Relaxed structures: amorphous Al58Hf27Si15 oxynitride with 50% N

A learned potential made each cell by melting and quenching, and DFT then relaxed it at 0 K.

A cell of the glass, with its volume free (Al24Hf11N28O28Si6), relaxed in r2SCAN+rVV10:
97
Lattice="10.3988 0 0 0 10.3988 0 0 0 10.3988" pbc="T T T"
O 3.546 2.639 0.43
N 8.579 3.851 0.62
O 9.328 9.1 0.575
Al 3.333 0.929 0.829
Hf 0.971 8.823 0.847
Al 7.825 2.146 0.916
O 5.578 4.329 0.873
Al 6.012 6.077 0.902
Al 5.683 0.005 1.1
Al 0.101 3.783 1.071
O 0.647 2.009 1.409
O 1.71 4.605 1.408
O 6.957 9.401 1.711
N 6.12 1.765 1.823
N 2.356 7.563 1.794
N 7.578 6.216 1.873
O 5.116 7.315 1.862
Si 8.365 4.768 2.136
Al 8.701 9.771 2.102
N 4.141 0.065 2.31
N 8.787 1.241 2.331
Al 5.566 3.52 2.401
N 0.358 9.895 2.65
Si 0.136 1.191 2.76
N 9.935 4.61 2.791
Hf 1.292 5.832 3
Hf 6.829 7.736 3.035
Si 5.021 1.296 3.207
N 7.24 3.789 3.198
Hf 3.638 8.481 3.246
N 4.189 2.806 3.324
Al 7.606 1.89 3.589
O 8.547 8.747 3.577
N 0.945 1.957 4.055
Al 2.567 2.989 4.11
O 0.471 7.213 4.075
Al 10.269 8.789 4.056
O 6.24 5.933 4.349
N 5.444 8.581 4.348
N 6.188 0.932 4.431
N 1.813 4.593 4.548
O 3.231 6.926 4.606
Si 7.114 4.578 4.72
O 2.806 9.65 4.896
O 8.58 2.335 5.005
Hf 10.248 3.819 5.268
N 8.501 5.087 5.508
O 0.046 9.777 5.518
O 3.088 2.108 5.636
O 6.248 3.544 5.687
Hf 5.028 6.899 5.654
Al 5.472 10.016 5.653
Hf 1.504 0.839 5.788
Al 2.233 5.837 5.949
Al 7.292 1.916 6.214
O 8.941 7.657 6.256
Al 2.926 8.809 6.476
Hf 4.637 2.826 6.695
Si 8.221 6.264 6.68
Al 9.201 9.338 6.662
N 3.94 5.492 6.779
O 1.821 7.489 6.795
O 8.38 0.488 6.911
N 0.444 2.242 6.885
N 0.756 5.078 6.942
N 4.745 8.667 6.884
N 5.702 1.105 7.019
O 6.65 6.684 6.982
O 2.471 10.187 7.52
O 8.166 3.019 7.566
Al 9.353 1.733 7.786
Al 1.225 3.591 7.894
O 3.022 3.398 8.001
Hf 0.296 6.922 8.045
O 8.761 5.826 8.19
O 9.852 8.896 8.223
Si 4.002 4.816 8.33
N 5.403 3.796 8.534
Hf 5.783 7.893 8.587
Al 6.187 0.647 8.76
N 7.03 9.4 8.998
Hf 7.459 4.199 9.074
Al 3.257 9.869 9.096
O 9.596 0.924 9.369
Al 8.792 9.625 9.409
O 3.892 8.216 9.521
O 6.391 6.23 9.596
N 6.957 2.07 9.72
N 0.887 3.288 9.675
N 3.399 5.414 9.748
N 1.082 7.319 9.804
N 4.691 0.451 9.929
Al 0.741 1.486 10.085
Al 5.236 2.769 10.166
N 1.946 0.076 10.343
Al 2.487 3.984 10.392
Al 2.815 6.984 10.387

A cell of the glass, with its volume free (Al24Hf11N28O28Si6), relaxed in r2SCAN+rVV10:
97
Lattice="10.4353 0 0 0 10.4353 0 0 0 10.4353" pbc="T T T"
Hf 3.337 7.953 0.161
Hf 9.56 6.932 0.334
O 7.538 2.671 0.426
Al 6.576 8.982 0.494
Al 3.344 2.21 0.625
Al 2.103 5.245 0.577
N 7.387 0.145 0.798
N 6.944 5.158 0.864
O 3.311 3.92 1.043
O 9.916 0.983 1.104
Hf 4.924 5.121 1.076
Al 0.377 2.666 1.245
Al 8.498 4.236 1.246
O 2.509 9.397 1.305
O 1.861 1.604 1.357
Al 6.459 1.623 1.42
O 9.76 8.961 1.362
Al 0.966 10.327 1.366
O 0.908 4.448 1.561
Si 8.833 10.293 1.658
N 4.627 1.49 1.8
O 2.875 6.452 1.75
O 6.745 8.095 1.996
N 9.113 6.036 2.183
Al 7.279 6.334 2.215
N 9.454 3.242 2.546
Hf 3.323 10.431 2.853
Al 10.36 4.867 3.021
N 5.601 6.056 2.986
O 6.778 2.301 3.112
O 4.015 8.501 3.147
O 8.633 0.208 3.231
Al 2.751 7.221 3.325
N 1.324 0.066 3.364
Al 5.641 7.874 3.406
Al 5.067 2.08 3.565
Hf 8.55 2.019 3.966
O 1.256 7.841 3.967
N 4.325 3.476 4.406
Al 4.955 5.194 4.416
N 4.764 0.521 4.49
O 3.391 6.186 4.638
Si 1.004 9.364 4.581
N 0.637 4.96 4.743
N 6.405 8.248 4.978
O 8.792 3.743 5.449
O 6.379 5.029 5.489
O 2.467 9.48 5.515
Al 2.1 5.548 5.699
N 10.192 9.397 5.767
Al 3.566 0.365 5.872
N 7.842 1.256 5.906
Si 9.892 4.89 5.944
Hf 6.32 10.053 5.86
Si 3.848 3.16 5.96
O 9.084 6.357 6.157
O 2.824 1.892 6.274
Hf 6.757 6.837 6.481
Al 10.256 7.723 6.58
Al 9.432 0.434 6.709
Hf 7.186 3.372 6.652
N 3.036 4.342 6.836
O 5.2 2.756 6.949
N 1.548 6.893 6.93
Hf 3.356 8.168 6.946
N 4.834 6.862 7.11
N 4.631 9.98 7.1
O 7.384 8.693 7.374
O 0.411 1.352 7.454
N 0.08 4.446 7.549
Hf 1.823 2.823 8.039
O 6.784 5.219 7.965
N 8.12 2.979 8.423
Hf 4.458 5.295 8.368
Al 1.086 5.86 8.44
N 9.882 8.007 8.401
N 8.783 0.153 8.606
Si 8.459 8.897 8.6
Al 4.935 2.366 8.734
N 2.847 8.832 8.792
Si 9.608 3.761 8.891
Al 4.271 10.276 8.923
O 5.935 0.987 9.054
Al 1.049 8.568 9.123
Al 10.384 0.932 9.203
N 3.3 1.66 9.195
O 2.262 4.708 9.208
Al 7.619 1.363 9.484
N 5.311 3.845 9.628
Al 7.126 4.384 9.569
N 0.278 2.691 9.703
O 7.81 8.134 9.939
O 0.847 10.097 9.937
N 9.138 4.985 9.966
N 4.45 6.385 10.058
N 1.174 6.893 10.13
O 4.962 9.245 10.305

A cell of the glass, with its volume free (Al24Hf11N28O28Si6), relaxed in r2SCAN+rVV10:
97
Lattice="10.3902 0 0 0 10.3902 0 0 0 10.3902" pbc="T T T"
N 6.618 1.247 0.133
Al 6.603 9.703 0.082
Al 1.005 6.632 0.218
N 4.979 6.558 0.206
O 8.364 8.921 0.44
N 2.352 7.948 0.622
O 9.271 4.507 0.772
Si 7.613 7.307 0.822
Al 1.264 9.472 0.82
Si 2.492 1.951 0.935
N 1.098 2.913 1.055
Hf 4.928 4.666 1.184
O 6.51 8.338 1.53
O 3.092 5.442 1.605
N 2.422 0.368 1.747
N 3.589 2.989 1.747
Al 4.126 9.964 1.715
Si 6.677 1.503 1.832
N 0.64 5.884 2.01
Al 3.269 7.148 2.028
N 8.069 6.328 2.122
O 0.033 9.614 2.134
Al 1.986 4.142 2.159
Si 9.443 5.272 2.211
Al 8.671 9.533 2.257
O 7.966 0.714 2.373
N 6.237 3.034 2.438
O 5.274 0.709 2.503
O 4.38 8.48 2.698
O 5.567 5.646 2.874
Al 4.606 2.303 3.065
N 9.198 4.144 3.455
Hf 6.423 7.461 3.468
Hf 1.15 0.171 3.654
Hf 7.204 4.416 3.652
Si 1.233 6.144 3.688
N 2.459 7.241 3.713
O 8.111 8.636 3.7
N 1.722 4.471 4.093
Al 3.654 8.362 4.387
O 10.297 6.585 4.492
O 3.857 2.456 4.615
O 2.899 9.976 4.58
Al 0.103 3.567 4.693
N 0.712 1.731 4.828
N 7.368 6.12 5.02
O 10.359 9.515 5.026
N 5.256 7.983 5.201
O 7.191 3.39 5.445
Al 3.108 4.044 5.382
Hf 9.154 7.845 5.417
O 6.682 0.362 5.667
N 4.496 5.102 6.005
Hf 3.168 0.95 6.085
Al 5.835 6.408 6.172
Al 10.264 0.484 6.251
Al 8.014 4.844 6.26
Al 7.209 1.843 6.371
N 9.798 4.372 6.44
O 8.96 1.657 6.684
Hf 5.994 9.275 6.705
O 7.57 7.948 6.799
O 3.401 2.782 6.96
O 2.056 4.876 7.027
N 1.537 0.36 7.231
Al 5.161 3.828 7.315
N 10.096 7.231 7.256
N 4.302 10.266 7.382
O 6.706 5.088 7.503
Al 0.48 5.589 7.486
Al 3.509 5.95 7.457
O 9.552 9.719 7.547
Al 9.717 2.96 7.594
N 6.135 2.288 7.86
O 5.177 7.087 7.855
N 2.567 7.425 8.044
Hf 1.038 8.679 8.059
Al 2.632 3.587 8.406
N 0.896 2.713 8.533
Hf 8.596 8.274 8.574
Si 1.56 1.163 8.749
N 4.17 4.63 8.741
O 6.826 9.466 8.71
Hf 4.806 0.935 9.009
N 8.765 3.356 9.073
Al 5.81 5.805 9.075
Al 7.136 2.604 9.381
O 0.702 5.278 9.388
N 2.996 1.759 9.598
Hf 3.958 7.951 9.577
N 7.657 6.609 9.65
O 0.992 10.323 9.681
O 0.068 7.963 9.802
Al 8.15 4.869 9.896
Al 0.075 3.581 10.09
O 6.491 4.212 10.144
N 4.708 9.729 10.382

A cell of the glass, with its volume free (Al24Hf12N30O29Si7), relaxed in r2SCAN+rVV10:
102
Lattice="10.7489 0 0 0 10.7489 0 0 0 10.7489" pbc="T T T"
Al 3.065 0.491 0.042
O 2.276 2.122 0.084
N 9.796 0.784 0.332
O 5.903 6.112 0.313
O 9.204 6.063 0.269
Al 10.695 7.161 0.28
Al 0.362 10.121 0.557
Si 5.761 2.351 0.695
N 4.849 0.848 0.814
O 0.008 3.466 0.779
Al 3.058 3.476 0.865
O 4.808 8.529 0.878
Al 2.961 8.256 1.048
N 1.649 6.849 1.051
N 2.244 9.996 1.081
N 7.314 1.805 1.319
N 4.81 3.533 1.504
Si 5.695 7.203 1.452
Al 8.534 6.45 1.826
O 10.059 7.405 2.215
N 7.122 7.49 2.236
Hf 9.345 0.886 2.327
O 2.281 3.916 2.374
O 4.562 6.575 2.525
N 0.058 10.021 2.463
Al 0.536 3.577 2.586
Hf 6.221 0.65 2.733
Si 1.841 9.925 2.748
O 8.343 5.124 2.976
Hf 1.291 6.782 3.084
N 2.673 8.419 3.05
Hf 4.268 4.591 3.216
N 7.959 10.336 3.315
N 10.613 2.063 3.464
O 0.191 5.016 3.597
N 2.254 0.36 3.912
Al 7.051 6.659 3.875
Hf 9.62 8.864 3.859
O 5.183 10.157 4.077
N 6.321 1.986 4.201
O 6.016 5.253 4.221
O 2.769 5.896 4.255
Al 9.388 5.437 4.364
Si 0.842 1.101 4.588
Hf 4.029 7.586 4.583
N 8.684 7.111 4.659
O 0.552 7.905 4.669
Al 6.811 9.529 4.667
O 6.058 7.917 4.767
Al 3.676 10.542 5.005
N 4.13 3.737 5.082
Hf 7.835 2.745 5.328
N 10.732 10.394 5.286
Al 5.115 2.287 5.585
N 3.179 8.944 5.818
N 1.288 2.166 5.886
N 8.977 4.431 5.906
Al 5.637 4.882 5.906
Al 1.292 8.992 5.929
N 8.169 9.487 5.955
Hf 2.821 4.794 6.227
N 4.15 0.971 6.304
Si 9.384 10.632 6.328
N 9.103 1.603 6.426
N 4.262 6.237 6.421
Al 8.216 7.665 6.367
N 6.379 3.261 6.688
O 0.833 5.192 6.707
Hf 10.671 3.341 6.765
N 6.877 6.203 6.773
Si 8.319 5.41 7.27
Hf 2.637 1.606 7.364
Si 5.433 6.642 7.648
N 9.272 6.754 7.567
N 1.171 8.187 7.619
O 1.927 10.482 7.612
O 2.938 3.542 7.76
Al 0.3 6.605 7.782
O 9.857 10.467 7.951
O 5.241 8.185 8.053
Hf 3.312 8.871 8.073
Al 9.282 1.41 8.344
Al 6.87 3.046 8.506
O 8.21 4.385 8.592
O 5.274 5.415 8.659
Al 0.555 9.65 8.662
N 10.609 2.717 8.762
N 7.693 1.569 9.042
N 0.57 5.841 9.479
O 3.968 10.302 9.484
O 3.017 7.69 9.746
O 1.143 0.253 9.818
O 5.795 3.218 9.961
Hf 9.921 4.499 9.956
Al 2.23 6.17 10.188
O 10.696 8.754 10.238
Al 5.057 4.857 10.274
Al 0.477 1.898 10.383
O 3.272 4.796 10.457
Al 7.925 0.716 10.59
Al 5.379 9.989 10.638
O 7.077 9.954 10.674

A cell of the glass, with its volume free (Al24Hf11N28O28Si6), relaxed in r2SCAN+rVV10:
97
Lattice="10.4992 0 0 0 10.4992 0 0 0 10.4992" pbc="T T T"
N 10.187 2.32 0.047
N 6.498 6.84 0.145
O 2.038 3.523 0.168
N 3.346 6.028 0.183
N 6.317 9.792 0.176
O 9.379 10.061 0.213
Al 10.11 5.542 0.473
Hf 2.15 7.639 0.464
O 8.524 4.569 0.644
Al 5.528 2.566 0.725
N 7.463 1.953 0.787
N 10.436 7.33 0.846
N 1.563 10.133 0.83
Al 3.431 10.453 0.777
Al 7.083 5.501 1.178
Al 0.858 3.024 1.308
O 5.766 4.291 1.399
N 4.335 1.408 1.541
Hf 5.876 8.309 1.462
N 3.84 8.723 1.471
Al 4.241 5.389 1.603
O 0.366 4.613 1.865
Al 0.685 0.237 2.325
O 1.387 1.876 2.517
Al 8.123 1.724 2.607
N 1.955 7.101 2.607
N 3.308 4.231 2.727
O 7.591 6.395 2.7
O 9.483 0.612 2.838
Al 0.105 7.635 2.796
N 4.773 6.601 2.894
Hf 3.363 2.214 3.039
Si 3.5 7.77 2.95
O 9.194 8.582 3.367
O 6.435 8.964 3.369
Hf 1.482 5.198 3.523
O 6.735 1.298 3.637
N 8.508 3.156 3.695
O 0.907 9.57 3.694
Al 7.71 7.864 3.949
Hf 8.423 5.099 4.084
N 10.249 6.214 4.052
Hf 4.612 4.956 4.285
O 3.498 8.551 4.348
Al 9.635 10.049 4.384
Al 6.447 10.325 4.538
O 2.968 0.749 4.571
N 4.686 2.741 4.733
O 0.947 3.581 4.737
Al 6.675 2.808 4.769
Al 2.271 9.627 4.858
N 6.506 4.711 5.029
O 2.943 5.322 5.223
O 7.999 9.903 5.285
Hf 9.713 2.639 5.471
N 10.391 0.758 5.589
Si 4.108 1.403 5.645
N 7.843 7.19 5.653
O 5.23 0.208 5.758
Al 10.019 6.454 5.884
O 7.627 2.194 6.164
N 8.967 4.826 6.232
Hf 2.127 3.856 6.447
Al 7.242 5.624 6.465
N 10.309 8.17 6.457
O 2.073 9.51 6.637
O 0.908 5.709 6.746
N 3.091 1.916 6.93
Hf 8.45 8.72 7.017
Hf 1.097 0.88 7.221
N 0.286 2.909 7.367
Si 0.966 8.639 7.617
Al 7.223 1.89 7.846
Al 9.368 4.181 7.92
O 6.775 5.711 8.121
O 6.112 8.199 8.088
O 5.518 1.463 8.151
N 2.467 4.588 8.305
Si 1.269 5.843 8.347
O 7.667 0.221 8.498
N 0.231 9.908 8.525
Al 3.752 1.73 8.723
N 8.124 3.141 8.801
N 1.501 7.486 8.785
Hf 5.65 9.982 8.795
N 8.54 7.729 8.852
Si 6.971 7.062 9.022
O 1.803 1.568 9.136
Al 0.975 3.224 9.21
N 0 5.006 9.227
O 3.828 0.041 9.49
O 4.482 3.065 9.797
Al 3.321 4.425 9.861
Al 9.757 8.456 9.977
Al 0.476 0.483 10.071
Al 7.821 0.249 10.389
Si 8.578 2.983 10.399

A cell of the glass, with its volume free (Al24Hf11N28O28Si6), relaxed in r2SCAN+rVV10:
97
Lattice="10.4165 0 0 0 10.4165 0 0 0 10.4165" pbc="T T T"
O 5.147 0.19 0.093
Si 9.786 7.364 0.073
O 4.872 6.054 0.23
Si 3.882 4.652 0.398
O 0.081 5.871 0.378
Al 6.642 6.182 0.372
N 4.589 3.088 0.462
Al 6.426 3.061 0.521
O 1.29 3.334 0.659
N 2.445 0.677 0.836
N 0.293 8.611 0.823
Hf 7.068 9.151 0.758
N 8.146 7.226 0.917
Al 3.688 7.253 1.105
O 6.791 4.697 1.232
Al 8.758 1.207 1.277
Al 1.179 4.955 1.402
N 2.98 5.427 1.747
Al 1.499 1.901 1.815
N 5.525 8.27 1.804
Hf 3.994 9.928 1.766
N 7.453 2.385 2.125
O 10.203 1.684 2.237
N 8.038 10.15 2.276
Al 0.959 8.273 2.467
N 2.8 8.312 2.487
Al 8.596 6.484 2.605
Al 6.792 4.005 2.85
O 10.335 6.853 2.901
N 5.03 0.739 2.954
O 0.539 4.328 2.999
Al 6.856 1.021 3.446
O 5.111 4.04 3.381
O 2.217 1.959 3.468
Hf 9.383 2.947 3.625
N 8.238 4.808 3.605
Al 6.108 8.046 3.591
N 7.861 7.529 3.903
Hf 3.561 5.255 3.99
O 0.433 9.282 4.004
Hf 8.758 9.457 4.003
Hf 4.282 2.211 4.078
Al 0.508 5.708 4.109
Al 3.216 7.955 4.226
N 8.6 1.176 4.543
N 4.83 7.049 4.507
O 6.583 9.643 4.582
N 2.04 6.588 4.668
O 6.221 2.224 4.834
O 2.868 9.366 5.126
N 2.902 3.837 5.243
Al 1.759 2.32 5.251
O 0.036 3.088 5.417
Si 1.337 9.621 5.412
Hf 8.068 5.923 5.468
N 10.04 5.785 5.744
O 3.567 1.369 5.812
N 0.966 0.726 6.035
Al 9.529 1.03 6.12
Al 1.137 6.738 6.28
Al 5.208 7.065 6.36
O 0.858 8.454 6.541
Hf 6.782 9.478 6.545
O 8.922 9.596 6.459
Hf 6.817 2.49 6.735
N 7.046 7.346 6.689
N 7.556 4.414 6.809
Al 0.2 4.245 6.946
O 4.821 8.649 7.031
O 4.363 5.786 7.057
Si 4.355 1.385 7.248
N 5.86 0.638 7.382
O 4.808 2.976 7.403
O 1.495 5.497 7.404
N 8.594 1.639 7.503
Hf 3.18 4.349 7.507
Al 1.551 1.049 7.901
N 1.32 2.901 7.896
Al 10.112 9.033 7.87
Al 7.638 7.322 8.414
N 3.372 0.836 8.506
O 9.604 4.334 8.531
Si 7.933 4.383 8.464
N 9.356 7.7 8.844
N 0.675 10.199 8.798
Hf 4.531 9.362 8.912
Si 8.365 1.69 9.136
O 7.28 5.734 9.164
O 6.474 8.446 9.247
N 7.255 3.019 9.276
Al 0.424 3.269 9.49
O 3.001 4.692 9.473
O 9.612 2.126 10.145
O 7.899 0.479 10.166
Al 3.811 1.534 10.236
N 3.229 8.516 10.165
Al 1.562 9.585 10.272
